Relaxed surfaces of LaInPt (P-62m)

Miller indices refer to the conventional cell with roughly a = 7.8 Å, c = 4.2 Å. A slab's termination, or an adsorbate's site, needn't be the most stable one. Unless it was free, the lattice is the bulk crystal's, which may come from another functional.

A (11-21) slab with OH added as an adsorbate (HIn9La9OPt9), relaxed in RPBE with the first 15 atoms held:
29
Lattice="8.9275 0 0 -1.5268 8.796 0 0 0 22.8233" pbc="T T F"
Pt 4.549 1.631 6.908
La 7.524 2.653 6.95
Pt 0.829 4.761 6.908
La 1.327 7.867 6.95
In 7.221 6.104 7.137
In 4.779 8.159 7.137
La 3.989 4.741 7.597
In 1.846 2.193 7.871
Pt 7.395 8.79 8.01
Pt 6.422 4.096 9.439
Pt 2.937 7.028 9.439
La 4.83 1.368 9.691
La 0.522 4.993 9.691
In 8.177 1.741 10.151
In 0.317 8.355 10.151
La 5.93 7.112 10.312
In 3.718 4.506 10.77
Pt 1.95 2.256 10.918
Pt -0.642 6.447 12.184
Pt 6.42 0.608 12.274
La 6.79 3.772 12.497
La 2.428 7.33 12.694
In 3.918 2.094 13.05
La 0.573 0.54 13.169
In 1.301 4.035 13.179
Pt 4.019 4.891 13.438
In 5.752 6.918 13.763
O 1.07 8.627 14.311
H 2.886 -0.001 15.223

A (11-21) slab with OH added as an adsorbate (HIn9La9OPt9), relaxed in RPBE with the first 14 atoms held:
29
Lattice="8.9275 0 0 -1.5268 8.796 0 0 0 22.8233" pbc="T T F"
In 5.812 6.908 6.494
Pt 4.08 4.85 6.796
In 3.81 1.996 7.132
In 1.315 4.095 7.132
La 0.515 0.612 7.239
La 6.783 3.745 7.768
La 2.53 7.323 7.768
Pt 6.522 0.576 8.026
Pt -0.547 6.525 8.026
Pt 1.958 2.327 9.45
In 3.801 4.518 9.439
La 5.965 7.089 9.955
In 8.177 1.741 10.173
In 0.317 8.355 10.173
La 4.81 1.376 10.501
La 0.573 4.96 10.497
Pt 2.94 7.017 10.826
Pt 6.451 4.104 10.856
Pt 8.912 0.06 12.3
In 1.832 2.204 12.454
La 4.102 4.672 12.868
In 7.395 6.183 12.931
In 4.804 8.196 13.107
Pt 4.462 1.51 13.315
Pt 0.888 4.784 13.325
La 1.417 7.85 13.334
La 7.446 2.787 13.442
O 5.765 4.165 14.597
H 5.913 4.707 15.389

A (11-21) slab with OH added as an adsorbate (HIn9La9OPt9), relaxed in RPBE with the first 14 atoms held:
29
Lattice="8.9275 0 0 -1.5268 8.796 0 0 0 22.8233" pbc="T T F"
In 5.812 6.908 6.494
Pt 4.08 4.85 6.796
In 3.81 1.996 7.132
In 1.315 4.095 7.132
La 0.515 0.612 7.239
La 6.783 3.745 7.768
La 2.53 7.323 7.768
Pt 6.522 0.576 8.026
Pt -0.547 6.525 8.026
Pt 1.958 2.327 9.45
In 3.801 4.518 9.439
La 5.965 7.089 9.955
In 8.177 1.741 10.173
In 0.317 8.355 10.173
La 4.802 1.376 10.492
La 0.535 4.983 10.519
Pt 2.945 7.013 10.81
Pt 6.41 4.089 10.851
Pt 7.328 8.759 12.281
In 1.83 2.146 12.371
La 3.935 4.722 12.716
In 7.219 6.06 13.073
In 4.684 8.175 13.064
Pt 4.583 1.72 13.282
Pt 0.81 4.692 13.309
La 7.509 2.636 13.355
La 1.199 7.912 13.797
O 1.06 7.984 15.917
H 0.974 8.009 16.88
